Relaxed structures from a DFT study of these cases:
- N on O's site with added H near the interface of amorphous Al2O3 on amorphous InGaZnO4
- N on O's site near the interface of amorphous Al2O3 on amorphous InGaZnO4

They can include metastable forms and reference structures, such as a clean host or a free molecule. Learned potentials proposed many of the starting structures, and made any amorphous part.

A periodic cell (Al52Ga20HIn20NO157Zn20), relaxed in r2SCAN:
271
Lattice="11 0 0 0 11 0 0 0 25.6374" pbc="T T T"
O 7.601 9.482 0.21
Ga 8.352 3.748 0.287
O 0.28 9.886 0.308
In 2.664 3.908 0.495
Zn 6.98 0.243 0.73
Zn 3.564 0.474 0.688
O 5.735 7.194 0.677
In 0.03 5.994 0.819
O 9.044 5.351 1.023
Ga 5.742 5.302 1.089
In 3.601 7.497 1.112
O 1.373 7.635 1.131
In 9.387 9.06 1.129
O 5.855 3.219 1.171
O 3.885 5.374 1.325
O 3.112 2.167 1.629
O 9.126 2.715 1.626
O 3.301 9.758 1.627
Zn 0.04 2.898 1.675
O 0.418 0.974 1.771
Zn 1.43 9.537 1.931
O 0.97 4.542 2.116
O 5.778 0.282 2.34
H 10.394 7.168 2.421
O 8.761 10.684 2.454
Ga 5.761 2.111 2.572
N 9.539 7.628 2.744
O 6.444 5.566 2.878
Zn 8.492 5.857 2.913
Ga 10.352 0.336 3.106
O 4.303 7.676 3.131
Ga 2.829 2.06 3.431
Zn 8.81 2.909 3.518
In 4.284 9.877 3.501
O 0.403 9.793 3.588
O 7.131 2.085 3.817
O 4.576 2.724 3.885
O 0.998 6.815 3.871
Zn 4.986 4.727 3.974
Ga 1.299 4.945 3.951
O 2.949 0.401 4.147
Ga 10.676 8.117 4.213
In 7.391 10.932 4.168
O 1.543 3.038 4.257
O 9.315 4.587 4.255
Zn 2.865 7.151 4.335
In 6.055 7.328 4.345
O 10.058 1.494 4.505
O 3.177 5.195 4.547
O 6.046 9.393 4.454
Zn 1.661 10.291 5.068
O 7.879 6.944 5.216
O 2.973 8.887 5.156
Ga 5.7 2.437 5.502
O 6.158 4.245 5.536
O 8.794 10.04 5.494
Zn 0.107 2.968 5.644
O 0.83 4.905 5.892
O 6.574 0.905 5.956
In 8.279 5.004 5.995
O 10.707 8.229 6.022
O 4.993 6.823 6.131
In 2.782 4.078 6.379
In 9.759 0.562 6.504
O 4.119 2.345 6.581
In 8.656 8.263 6.746
O 0.826 10.787 6.748
Zn 0.297 6.494 6.81
O 9.704 2.652 7.033
In 3.861 8.305 6.979
Zn 2.708 0.947 7.131
O 1.476 2.549 7.15
O 4.13 10.413 7.34
Zn 5.634 5.406 7.375
O 9.431 6.279 7.452
O 1.768 7.642 7.637
In 6.307 10.857 7.705
O 7.407 4.442 7.814
Ga 0.751 9.233 7.801
O 6.993 8.851 7.866
O 3.975 4.525 8.036
O 8.408 0.422 8.149
In 8.066 2.563 8.523
Ga 4.38 2.728 8.549
O 6.047 1.896 8.647
O 10.076 9.046 8.641
In 0.225 3.058 8.786
O 3.282 1.193 9.119
Zn 8.519 5.51 9.064
O 4.174 8.342 9.088
Ga 3.828 10.23 9.248
O 5.901 6.126 9.265
O 1.9 9.757 9.295
O 10.898 1.134 9.532
Zn 2.22 7.637 9.613
O 9.422 3.808 9.66
In 6.271 8.156 9.703
O 5.637 10.427 9.866
O 1.675 3.896 9.996
In 9.322 10.932 10.006
Zn 1.586 0.494 10.088
O 8.294 7.071 10.245
Ga 9.965 7.903 10.159
Ga 4.664 5.285 10.319
O 4.521 3.417 10.376
O 0.465 6.925 10.395
Zn 6.071 1.312 10.569
O 8.029 1.518 10.589
O 3.175 6.402 10.762
Ga 2.859 2.986 11.174
O 9.737 9.376 11.316
In 1.197 5.316 11.596
O 2.147 1.378 11.668
In 9.188 2.844 11.719
O 3.373 9.352 11.797
O 5.421 5.92 12.004
Zn 7.516 6.271 11.979
Ga 4.21 7.497 11.964
O 5.886 8.476 11.958
O 5.181 1.234 12.248
O 10.959 3.663 12.26
Zn 5.004 10.329 12.339
O 8.117 4.529 12.393
O 2.829 4.211 12.524
O 10.102 1.052 12.748
Ga 0.924 1.259 13.021
Ga 9.793 8.944 13.116
O 8.3 7.748 13.221
Ga 2.288 9.115 13.302
Zn 4.345 4.878 13.413
O 0.545 8.275 13.409
O 3.252 7.355 13.499
O 0.593 5.606 13.642
Ga 5.918 2.035 13.689
O 7.773 2.175 13.757
Ga 6.69 8.441 13.763
O 1.534 10.748 13.888
O 5.871 3.843 14.021
O 6.251 10.194 14.048
Al 0.07 3.984 14.05
Al 7.754 4.049 14.051
O 0.99 2.495 14.334
Al 0.657 6.984 14.642
O 9.498 9.934 14.615
In 9.308 1.067 14.775
O 9.444 3.782 14.835
O 7.482 5.572 15.032
O 3.134 9.24 15.088
O 5.744 7.603 15.213
O 4.132 5.698 15.329
Al 3.655 7.512 15.313
O 5.318 1.446 15.377
O 10.222 7.237 15.617
Al 1.962 10.443 15.62
O 1.985 6.783 15.74
Al 6.188 10.925 15.656
O 3.083 3.402 15.823
Al 5.835 5.68 15.806
Al 8.656 6.491 16.041
Al 1.425 2.516 16.074
O 0.677 4.262 16.077
Al 2.462 5.052 16.072
Al 9.847 8.975 16.087
O 7.827 0.313 16.212
O 2.268 0.992 16.302
Al 4.604 2.759 16.409
O 8.196 8.241 16.358
O 0.501 9.659 16.357
O 10.546 1.864 16.478
Al 9.835 3.571 16.657
O 5.752 4.098 16.768
O 5.546 9.746 16.789
Al 6.521 8.21 16.924
O 8.084 2.807 17.236
O 8.944 5.143 17.188
O 3.976 7.663 17.289
O 6.657 6.382 17.358
Al 7.289 4.324 17.612
O 2.759 10.165 17.711
Al 7.904 1.149 17.766
O 2.535 5.21 17.845
O 4.309 1.937 17.93
Al 4.214 9.306 17.852
O 1.556 2.575 18.047
Al 2.652 1.05 18.138
Al 1.016 9.579 18.064
Al 2.751 6.872 18.33
O 10.335 3.513 18.489
O 10.195 9.092 18.522
O 6.494 0.529 18.646
Al 10.895 1.78 18.609
Al 1.172 4.298 18.629
O 1.391 7.947 18.565
O 9.329 0.807 18.745
O 6.746 8.493 18.709
O 0.881 0.195 18.814
O 0.142 5.745 18.907
Al 7.214 6.781 19.14
Al 9.47 5.048 19.193
O 7.475 4.744 19.322
O 8.956 6.838 19.309
Al 10.709 7.441 19.267
Al 5.134 1.517 19.47
O 4.565 9.344 19.642
Al 9.493 10.294 19.639
Al 6.394 9.964 19.787
O 3.346 0.9 19.896
O 3.479 6.732 19.943
O 1.921 4.216 20.324
O 0.462 1.904 20.416
O 5.972 6.39 20.362
O 6.011 2.8 20.456
O 8.008 10.162 20.503
Al 0.992 0.193 20.698
Al 6.182 4.623 20.789
Al 4.856 7.759 20.75
O 5.584 0.352 20.88
O 9.758 4.725 20.925
O 2.092 9.754 20.855
Al 3.776 10.484 20.946
Al 2.968 5.46 21.05
O 0.11 7.493 21.003
O 10.464 10.36 21.068
Al 1.336 2.966 21.441
O 6.209 8.779 21.468
O 4.401 4.569 21.639
Al 6.622 1.65 21.812
Al 0.053 5.782 21.785
Al 1.68 8.166 21.772
O 3.621 8.204 22.028
O 1.819 6.255 22.133
Al 7.61 9.607 22.131
O 8.291 2.319 22.248
O 7.214 4.836 22.311
Al 8.907 4.17 22.385
O 1.015 0.485 22.515
O 2.71 2.453 22.52
O 0.402 3.909 22.567
O 3.887 10.924 22.762
Al 4.177 3.356 22.913
Al 10.629 10.243 22.858
O 7.017 0.093 23.012
O 9.085 9.07 22.972
O 5.64 2.376 23.128
O 9.808 5.928 23.088
Al 2.481 0.835 23.315
O 0.802 8.879 23.282
O 5.05 6.422 23.642
Al 6.611 5.748 23.718
Al 9.297 7.46 23.741
Al 4.161 7.889 23.657
Al 5.373 10.82 23.747
Al 8.712 1.676 23.869
O 10.022 0.498 24.192
O 9.359 3.502 24.198
O 7.603 7.166 24.189
Al 0.169 3.791 24.263
O 5.376 9.114 24.256
O 4.114 3.466 24.678
O 2.848 8.045 24.798
O 2.155 0.472 24.971
Al 5.743 2.615 25.03
O 1.155 5.02 25.034
Al 1.069 8.432 25.024
O 6.751 4.611 25.115
O 5.212 0.792 25.238
O 7.532 1.937 25.194
O 10.306 7.657 25.195
Al 6.581 8.219 25.204
O 0.607 2.514 25.365
Al 0.458 0.702 25.547

A periodic cell (Al52Ga20HIn20NO157Zn20, charge +2, net moment 2 μB), relaxed in r2SCAN:
271
Lattice="11 0 0 0 11 0 0 0 25.6374" pbc="T T T"
Ga 8.308 3.617 0.03
O 7.626 9.409 0.2
O 0.246 9.861 0.27
In 2.613 3.968 0.526
Zn 3.514 0.526 0.702
O 5.788 7.122 0.675
Zn 6.759 10.974 0.805
O 9.058 5.043 1.02
Ga 5.723 5.242 1.092
In 3.626 7.506 1.079
O 1.454 7.7 1.125
O 5.849 3.18 1.181
In 0.017 6.133 1.203
In 9.407 8.948 1.174
O 3.882 5.38 1.339
O 3.027 2.189 1.637
Zn 0.09 2.859 1.594
O 9.12 2.883 1.612
O 3.371 9.778 1.581
O 0.306 0.947 1.717
Zn 1.493 9.603 1.829
O 0.968 4.442 2.195
O 5.686 0.28 2.341
Ga 5.891 2.081 2.595
N 9.624 7.336 2.566
O 8.809 10.549 2.568
Zn 8.484 5.683 2.796
O 6.455 5.523 2.89
O 4.351 7.7 3.074
Ga 10.413 0.238 3.152
Ga 2.923 2 3.45
O 0.47 9.684 3.504
In 4.34 9.876 3.485
Zn 8.938 2.809 3.591
O 1.225 6.697 3.712
O 7.274 1.955 3.784
O 4.68 2.647 3.902
Ga 10.828 7.883 3.916
Zn 5.084 4.645 4.049
Ga 1.439 4.855 3.968
O 2.955 0.332 4.152
O 9.287 4.556 4.241
In 6.06 7.306 4.244
Zn 2.993 7.103 4.338
In 7.538 10.875 4.319
O 1.726 2.991 4.374
O 6.151 9.356 4.386
O 10.163 1.443 4.526
H 8.609 7.148 4.502
O 3.301 5.16 4.601
Zn 1.67 10.123 5.025
O 7.938 6.969 5.188
O 3.091 8.831 5.163
Ga 5.715 2.366 5.565
Zn 0.179 2.863 5.632
O 6.277 4.144 5.567
O 10.685 8.037 5.724
O 8.887 10.122 5.748
O 0.858 4.86 5.861
O 6.613 0.863 6.004
In 8.409 4.824 6.067
O 5.165 6.8 6.107
In 2.796 4.018 6.381
O 4.12 2.295 6.58
Zn 0.354 6.497 6.714
O 0.956 10.704 6.74
In 9.909 0.556 6.822
In 8.837 8.291 6.84
O 9.67 2.707 7.012
In 4.007 8.274 6.969
Zn 2.764 0.867 7.088
O 1.48 2.503 7.176
Zn 5.686 5.373 7.389
O 9.47 6.223 7.407
O 4.225 10.366 7.375
O 1.844 7.614 7.586
In 6.405 10.823 7.775
O 7.434 4.444 7.87
O 7.055 8.799 7.858
Ga 0.918 9.221 7.876
O 4.013 4.495 8.022
O 8.438 0.422 8.376
Ga 4.373 2.7 8.542
O 10.203 8.905 8.506
O 6.039 1.885 8.63
In 8.054 2.568 8.577
In 0.251 3.107 8.773
O 3.315 1.162 9.09
Zn 8.559 5.54 9.065
O 4.224 8.284 9.091
O 10.906 1.064 9.245
O 5.946 6.1 9.289
Ga 3.877 10.178 9.276
O 1.969 9.738 9.358
Zn 2.281 7.521 9.561
O 9.48 3.845 9.671
In 6.33 8.136 9.7
O 5.665 10.406 9.927
Zn 1.6 0.56 9.957
O 1.683 3.92 10.016
Ga 10.019 7.928 10.111
O 8.343 7.087 10.241
Ga 4.711 5.262 10.332
In 9.373 0.201 10.375
O 4.528 3.395 10.394
O 0.503 6.92 10.384
Zn 5.995 1.38 10.561
O 7.925 1.735 10.647
O 3.202 6.345 10.777
Ga 2.864 3.009 11.191
O 9.732 9.368 11.268
O 2.125 1.393 11.588
In 1.201 5.324 11.616
In 9.163 3.02 11.711
O 3.435 9.327 11.764
O 5.429 5.894 12.03
Zn 7.518 6.36 11.986
Ga 4.234 7.477 11.961
O 5.935 8.43 11.985
O 10.069 0.985 12.347
O 5.17 1.215 12.263
O 0.021 3.574 12.309
Zn 5.075 10.304 12.276
O 8.145 4.646 12.461
O 2.785 4.168 12.604
Ga 0.841 1.272 12.864
Ga 9.799 8.974 13.075
Ga 2.294 9.128 13.225
O 8.325 7.778 13.27
Zn 4.35 4.851 13.412
O 0.542 8.301 13.361
O 3.231 7.357 13.473
O 0.46 5.622 13.596
Ga 5.968 1.997 13.669
O 7.836 2.191 13.731
Ga 6.699 8.456 13.798
O 1.5 10.77 13.757
O 5.875 3.803 14.012
Al 0.023 3.979 14.089
Al 7.719 4.084 14.074
O 6.288 10.213 14.064
O 0.588 2.248 14.394
O 9.511 10.039 14.548
Al 0.627 7.008 14.58
In 9.37 1.157 14.787
O 9.383 3.814 14.879
O 7.429 5.603 15.05
O 3.063 9.258 15.054
O 5.706 7.622 15.228
O 4.09 5.698 15.332
Al 3.602 7.528 15.281
O 5.35 1.459 15.367
Al 1.875 10.48 15.487
O 10.212 7.311 15.575
O 1.943 6.771 15.685
Al 6.223 10.948 15.668
O 3.024 3.38 15.775
Al 5.785 5.736 15.822
O 0.66 4.244 15.916
Al 2.402 5.043 16.03
Al 8.661 6.536 15.963
Al 9.803 9.045 16.028
Al 1.352 2.493 16.076
O 7.862 0.375 16.231
O 2.204 0.973 16.278
Al 4.592 2.784 16.345
O 8.161 8.278 16.296
O 0.448 9.732 16.308
O 10.503 1.932 16.631
Al 9.794 3.651 16.687
O 5.722 4.133 16.763
O 5.545 9.774 16.798
Al 6.511 8.235 16.922
O 8.956 5.247 17.177
O 8.086 2.904 17.292
O 3.915 7.694 17.253
O 6.616 6.407 17.387
Al 7.267 4.432 17.59
Al 7.902 1.229 17.778
O 2.317 5.252 17.824
Al 4.187 9.333 17.828
O 2.721 10.169 17.764
O 4.282 1.942 17.854
O 1.552 2.594 18.046
Al 0.97 9.603 18.004
Al 2.633 1.052 18.102
Al 2.684 6.903 18.269
O 1.243 7.89 18.407
O 10.407 3.683 18.494
O 10.117 9.141 18.469
O 6.49 0.579 18.647
Al 10.879 1.825 18.586
O 6.782 8.523 18.705
O 0.831 0.205 18.806
O 9.294 0.907 18.814
Al 1.186 4.264 18.791
Al 7.206 6.809 19.144
O 7.456 4.792 19.325
Al 10.646 7.514 19.258
Al 5.1 1.563 19.394
Al 9.397 5.01 19.372
O 8.964 6.822 19.37
O 0.163 5.759 19.632
O 4.583 9.387 19.621
Al 9.478 10.352 19.616
O 3.475 6.757 19.848
Al 6.405 9.996 19.769
O 3.363 0.954 19.855
O 0.475 1.938 20.407
O 5.919 2.866 20.402
O 2.043 4.131 20.367
O 5.953 6.43 20.359
O 8.011 10.182 20.515
Al 1.005 0.217 20.673
Al 4.833 7.797 20.706
Al 6.096 4.674 20.78
O 5.583 0.396 20.885
O 0.139 8.063 20.9
O 2.169 9.838 20.869
Al 3.818 10.571 20.922
O 9.626 4.356 21.002
Al 2.945 5.53 21.006
O 10.496 10.324 21.033
Al 1.409 2.899 21.498
O 6.18 8.809 21.453
Al 0.04 5.49 21.627
Al 6.478 1.737 21.733
O 4.349 4.638 21.678
Al 1.744 8.29 21.807
O 1.645 6.406 21.857
O 3.62 8.124 22.02
Al 7.619 9.537 22.112
O 8.163 2.128 22.264
O 7.13 4.748 22.283
Al 8.695 3.876 22.372
O 0.993 0.52 22.497
O 2.778 2.376 22.516
O 0.609 3.988 22.604
O 9.93 6.169 22.761
O 3.894 10.873 22.77
Al 4.145 3.393 22.945
O 9.1 9.06 22.937
Al 10.637 10.217 22.851
O 5.591 2.37 23.126
O 7.048 10.973 23.134
Al 2.475 0.791 23.325
O 0.848 8.926 23.299
O 5.086 6.396 23.65
Al 6.631 5.704 23.702
Al 9.371 7.454 23.697
Al 4.18 7.84 23.651
Al 8.366 1.137 23.768
Al 5.345 10.742 23.78
O 9.929 0.389 24.128
O 9.319 3.776 24.063
O 7.667 7.092 24.164
Al 0.104 3.913 24.278
O 5.39 9.047 24.277
O 4.068 3.456 24.709
O 2.846 7.976 24.747
O 2.106 0.495 24.977
Al 5.697 2.595 25.044
Al 1.056 8.365 25.026
O 7.526 1.912 25.132
O 6.691 4.541 25.071
O 5.203 0.756 25.237
O 1.02 5.072 25.23
O 10.327 7.584 25.189
Al 6.624 8.126 25.18
O 0.419 2.494 25.27
Al 0.369 0.679 25.49

A periodic cell (Al52Ga20HIn20NO157Zn20, charge +4, net moment 2 μB), relaxed in r2SCAN:
271
Lattice="11 0 0 0 11 0 0 0 25.6374" pbc="T T T"
O 7.48 9.325 0.142
O 0.466 10.029 0.296
In 2.538 3.905 0.4
Zn 3.433 0.578 0.71
In 9.418 9.592 0.65
O 5.829 7.083 0.763
Zn 6.298 10.587 0.844
In 10.943 6.119 1.043
O 5.742 3.099 1.145
Ga 5.661 5.169 1.075
In 3.711 7.461 1.1
O 9.217 4.384 1.214
O 3.816 5.33 1.27
O 1.449 7.7 1.265
Zn 10.796 3.108 1.528
O 10.869 1.198 1.6
O 2.888 2.205 1.636
O 3.511 9.788 1.562
Zn 1.622 9.656 1.885
O 0.836 4.602 2.224
O 8.558 7.541 2.382
O 5.944 0.158 2.619
Ga 6.047 2.042 2.58
O 8.93 10.34 2.587
H 1.542 7.157 2.746
N 9.695 7.222 2.719
O 6.463 5.266 2.841
Zn 8.201 4.232 2.961
O 4.423 7.62 3.117
Ga 10.387 0.337 3.16
O 7.74 2.28 3.167
Ga 2.915 2.021 3.45
O 0.52 9.767 3.488
In 4.342 9.778 3.562
O 1.337 6.914 3.697
O 4.74 2.52 3.846
Ga 1.469 4.862 3.925
O 2.913 0.283 3.969
Zn 5.06 4.558 4.058
In 6.311 7.153 4.064
Ga 10.89 8.086 4.085
In 7.518 10.601 4.191
O 1.686 2.995 4.359
O 9.324 4.103 4.544
O 3.274 5.108 4.536
O 6.069 9.201 4.649
O 10.233 1.252 4.707
Zn 3.308 7.031 4.702
Zn 8.438 2.291 5.008
Zn 1.784 10.165 5.073
O 8.019 6.939 5.166
O 3.199 8.855 5.251
Zn 10.956 3.058 5.535
O 6.28 4.001 5.508
Ga 5.493 2.333 5.644
O 6.804 1.052 5.683
O 0.828 5.011 5.711
O 10.753 8.135 5.832
O 8.77 10.109 5.792
O 5.139 6.663 5.907
In 8.309 5.07 6.06
In 2.658 4.066 6.391
O 3.896 2.266 6.521
In 4.809 8.53 6.739
O 9.353 2.519 6.834
Zn 0.305 6.48 6.85
In 8.766 8.233 6.767
O 1.019 10.693 6.757
In 9.992 0.451 6.894
Zn 2.451 1.044 7.182
O 1.216 2.675 7.161
O 4.521 10.55 7.206
Zn 5.622 5.432 7.444
O 9.47 6.271 7.468
O 1.748 7.495 7.604
O 6.904 8.768 7.711
In 6.571 10.934 7.667
O 3.977 4.476 7.93
O 7.388 4.545 7.857
Ga 0.954 9.133 7.856
O 8.472 0.395 8.394
O 6.039 1.945 8.446
In 8.046 2.643 8.538
Ga 4.35 2.732 8.543
O 10.195 8.96 8.465
O 4.303 8.347 8.836
O 3.277 1.198 9.003
In 0.305 3.114 8.992
Ga 3.955 10.233 9.028
Zn 8.51 5.587 9.102
O 10.965 1.042 9.22
O 2.083 9.759 9.236
O 5.915 6.148 9.316
Zn 2.469 7.433 9.383
O 9.472 3.865 9.623
In 6.308 8.208 9.723
O 5.688 10.465 9.821
Zn 1.644 0.444 10.039
O 1.801 3.968 10.043
Ga 10.057 7.95 10.073
O 8.326 7.173 10.219
O 0.522 6.92 10.345
In 9.393 0.227 10.377
O 4.574 3.408 10.366
Zn 6.017 1.346 10.52
Ga 4.782 5.282 10.456
O 7.913 1.778 10.577
O 3.272 6.414 10.763
Ga 2.924 3.015 11.243
O 9.788 9.391 11.243
O 2.116 1.414 11.589
In 1.232 5.388 11.629
In 9.125 3.025 11.739
O 3.381 9.356 11.82
Zn 7.551 6.414 12.008
Ga 4.218 7.539 11.999
O 5.896 8.51 11.957
O 5.459 5.955 12.1
O 5.15 1.268 12.226
O 10.083 1.03 12.284
O 10.989 3.649 12.254
Zn 4.964 10.367 12.346
O 8.123 4.674 12.449
O 2.842 4.229 12.586
Ga 0.839 1.254 12.891
Ga 9.791 8.997 13.049
O 8.287 7.847 13.24
Ga 2.249 9.12 13.271
O 0.508 8.289 13.381
Zn 4.352 4.916 13.484
O 3.217 7.348 13.501
O 0.523 5.614 13.621
Ga 5.94 2.027 13.666
O 7.819 2.197 13.687
Ga 6.66 8.497 13.793
O 1.442 10.76 13.804
O 5.875 3.827 14.017
Al 0.011 3.989 14.068
Al 7.705 4.117 14.073
O 6.205 10.244 14.066
O 0.641 2.311 14.358
O 9.494 10.076 14.513
Al 0.6 7.001 14.609
In 9.293 1.183 14.847
O 9.37 3.797 14.859
O 7.425 5.622 15.066
O 3.02 9.257 15.081
O 5.704 7.651 15.241
Al 3.576 7.536 15.316
O 5.314 1.492 15.365
O 4.086 5.719 15.362
O 10.158 7.299 15.555
Al 1.826 10.462 15.55
O 1.916 6.786 15.716
Al 6.152 10.967 15.679
O 3.003 3.396 15.775
Al 5.785 5.754 15.853
O 0.62 4.247 15.959
Al 2.382 5.056 16.043
Al 8.618 6.548 16.041
Al 9.775 9.044 15.956
Al 1.341 2.501 16.067
O 7.8 0.361 16.239
O 2.172 0.974 16.288
O 8.155 8.319 16.332
Al 4.558 2.799 16.377
O 0.388 9.707 16.373
O 10.479 1.913 16.594
Al 9.796 3.642 16.685
O 5.703 4.147 16.79
O 5.502 9.795 16.824
Al 6.494 8.271 16.941
O 8.945 5.215 17.196
O 8.061 2.867 17.261
O 3.905 7.695 17.27
O 6.648 6.432 17.39
Al 7.265 4.388 17.603
Al 7.865 1.207 17.793
O 2.364 5.25 17.818
Al 4.142 9.335 17.844
O 2.671 10.164 17.768
O 4.237 1.934 17.878
O 1.513 2.59 18.042
Al 2.579 1.04 18.12
Al 0.92 9.589 18.087
Al 2.695 6.891 18.311
O 10.347 3.62 18.526
Al 10.847 1.819 18.603
O 1.292 7.912 18.56
O 6.454 0.577 18.686
O 6.753 8.532 18.733
O 10.168 9.129 18.66
O 0.808 0.225 18.849
O 9.262 0.886 18.82
Al 1.195 4.275 18.762
Al 7.22 6.823 19.147
O 7.449 4.744 19.336
Al 9.439 5.038 19.338
O 8.97 6.817 19.331
Al 5.034 1.526 19.416
Al 10.675 7.495 19.392
O 0.216 5.693 19.499
O 4.549 9.362 19.647
Al 9.447 10.36 19.686
Al 6.368 10.002 19.786
O 3.327 0.889 19.879
O 3.539 6.726 19.868
O 2.179 4.104 20.278
O 0.45 1.969 20.449
O 5.873 2.833 20.424
O 5.998 6.426 20.393
O 7.962 10.17 20.549
Al 0.919 0.242 20.729
Al 6.115 4.652 20.734
Al 4.846 7.784 20.719
O 5.543 0.344 20.927
O 2.023 9.794 20.9
Al 3.718 10.472 20.945
Al 3.018 5.479 21.003
O 9.58 4.711 21.095
O 10.996 7.648 21.124
O 10.383 10.454 21.136
Al 1.437 2.986 21.423
O 6.172 8.769 21.539
Al 6.474 1.681 21.695
Al 0.095 5.794 21.654
O 4.433 4.659 21.753
Al 1.636 8.184 21.784
O 1.854 6.34 21.972
O 3.612 8.222 22.007
Al 7.622 9.512 22.138
O 8.172 2.091 22.203
Al 8.682 3.827 22.255
O 7.101 4.678 22.278
O 2.773 2.38 22.448
O 0.637 4.069 22.484
O 0.941 0.492 22.6
O 3.828 10.865 22.802
Al 4.171 3.325 22.895
Al 10.638 10.195 22.871
O 9.1 9.035 23.025
O 5.572 2.219 23.143
O 7.074 10.964 23.168
Al 2.454 0.85 23.303
O 10.35 6.055 23.304
O 0.802 8.87 23.364
Al 6.645 5.699 23.633
Al 4.137 7.988 23.641
Al 5.335 10.814 23.734
Al 8.345 1.156 23.758
O 5.26 6.681 23.808
Al 9.466 7.445 23.772
O 9.288 3.805 23.932
Al 0.04 4.329 24.082
O 7.773 6.997 24.152
O 9.869 0.351 24.3
O 5.333 9.151 24.346
O 4.08 3.439 24.657
O 2.861 8.02 24.837
O 2.103 0.77 24.986
Al 6.514 7.959 25.042
O 7.546 2.012 25.099
Al 5.666 2.534 25.051
O 6.651 4.599 25.065
Al 1.122 8.437 25.082
O 0.38 2.795 25.229
O 1.094 5.249 25.199
O 5.181 0.727 25.301
Al 0.373 0.961 25.442
Ga 8.259 3.704 25.442
O 10.269 7.773 25.385
